Relaxed structures from a DFT study of atomic O adsorbed on bare diamond(100), with symmetric dimers (2×1)

They can include metastable forms and reference structures, such as a clean host or a free molecule. Learned potentials proposed many of the starting structures, and made any amorphous part.

A slab (C128H16O), relaxed in r2SCAN+rVV10 with the first 64 atoms held:
145
Lattice="10.0616 0 0 0 10.0616 0 0 0 24" pbc="T T F"
H 0.001 0.067 5
H 2.516 0.067 5
H 5.032 0.066 5
H 7.547 0.067 5
H 0.001 2.549 5.038
H 2.516 2.549 5.038
H 5.032 2.549 5.038
H 7.547 2.549 5.038
H 0 5.096 5.001
H 2.516 5.096 5.001
H 5.031 5.096 5.001
H 7.546 5.096 5.001
H 0 7.579 5.038
H 2.516 7.579 5.038
H 5.031 7.579 5.038
H 7.546 7.579 5.038
C 0.001 0.481 6.013
C 2.516 0.481 6.013
C 5.032 0.481 6.013
C 7.547 0.481 6.013
C 0.001 2.103 6.038
C 2.516 2.103 6.038
C 5.032 2.103 6.038
C 7.547 2.103 6.038
C 0.001 5.511 6.014
C 2.516 5.511 6.014
C 5.031 5.511 6.014
C 7.547 5.511 6.014
C 0 7.133 6.038
C 2.516 7.133 6.038
C 5.031 7.133 6.038
C 7.547 7.133 6.038
C 1.258 0.115 6.818
C 3.774 0.115 6.818
C 6.289 0.115 6.818
C 8.805 0.115 6.818
C 1.258 5.146 6.818
C 3.774 5.146 6.818
C 6.289 5.146 6.818
C 8.804 5.146 6.818
C 1.258 2.451 6.853
C 3.774 2.451 6.853
C 6.289 2.451 6.853
C 8.805 2.451 6.853
C 1.258 7.481 6.852
C 3.774 7.481 6.853
C 6.289 7.481 6.853
C 8.804 7.481 6.853
C 1.258 3.819 7.641
C 3.774 3.819 7.641
C 6.289 3.819 7.641
C 8.804 3.819 7.641
C 1.258 8.85 7.641
C 3.774 8.85 7.641
C 6.289 8.85 7.641
C 8.804 8.85 7.641
C 1.258 1.255 7.83
C 3.774 1.255 7.829
C 6.289 1.255 7.83
C 8.805 1.255 7.829
C 1.258 6.286 7.829
C 3.774 6.286 7.83
C 6.289 6.286 7.83
C 8.804 6.286 7.83
C 0.001 3.82 8.565
C 2.516 3.82 8.565
C 5.031 3.82 8.565
C 7.547 3.82 8.565
C 0 8.851 8.567
C 2.516 8.851 8.565
C 5.032 8.851 8.567
C 7.547 8.85 8.566
C 0.001 1.258 8.681
C 2.516 1.258 8.681
C 5.031 1.258 8.68
C 7.547 1.258 8.681
C 0 6.289 8.682
C 2.516 6.289 8.681
C 5.032 6.289 8.682
C 7.547 6.29 8.682
C 0.001 2.564 9.44
C 2.516 2.564 9.44
C 5.031 2.564 9.44
C 7.547 2.564 9.44
C 2.516 7.595 9.44
C 5.034 7.594 9.445
C 7.547 7.594 9.444
C 10.059 7.594 9.444
C 0.001 0.015 9.596
C 2.516 0.014 9.598
C 5.031 0.015 9.596
C 7.547 0.014 9.596
C 0.001 5.044 9.596
C 2.516 5.045 9.598
C 5.031 5.044 9.596
C 7.547 5.044 9.596
C 1.258 2.566 10.278
C 3.773 2.566 10.278
C 6.289 2.566 10.277
C 8.805 2.566 10.277
C 1.258 7.597 10.279
C 3.774 7.597 10.279
C 6.293 7.596 10.287
C 8.8 7.596 10.287
C 1.258 0.014 10.538
C 3.773 0.014 10.538
C 6.287 0.015 10.535
C 8.807 0.015 10.535
C 1.258 5.044 10.538
C 3.773 5.044 10.538
C 6.287 5.043 10.535
C 8.807 5.043 10.535
C 1.258 1.374 11.325
C 3.773 1.374 11.325
C 6.288 1.375 11.324
C 8.805 1.375 11.324
C 6.288 3.711 11.349
C 8.805 3.711 11.349
C 1.259 6.405 11.325
C 3.773 6.405 11.326
C 6.282 6.403 11.323
C 8.811 6.403 11.322
C 6.282 8.744 11.347
C 8.812 8.744 11.347
C 1.258 3.711 11.35
C 3.773 3.711 11.35
C 1.259 8.742 11.35
C 3.773 8.742 11.35
C 0.001 1.838 12.014
C 2.516 1.838 12.014
C 5.031 1.838 12.014
C 7.547 1.839 12.012
C 0.001 3.235 12.029
C 2.516 3.235 12.03
C 5.031 3.235 12.029
C 7.547 3.235 12.028
C 7.547 6.823 12.05
C 0.001 6.869 12.014
C 2.516 6.869 12.014
C 5.031 6.869 12.014
C 0.001 8.267 12.029
C 2.516 8.266 12.03
C 5.03 8.267 12.029
C 7.547 8.312 12.066
O 7.546 7.556 13.275
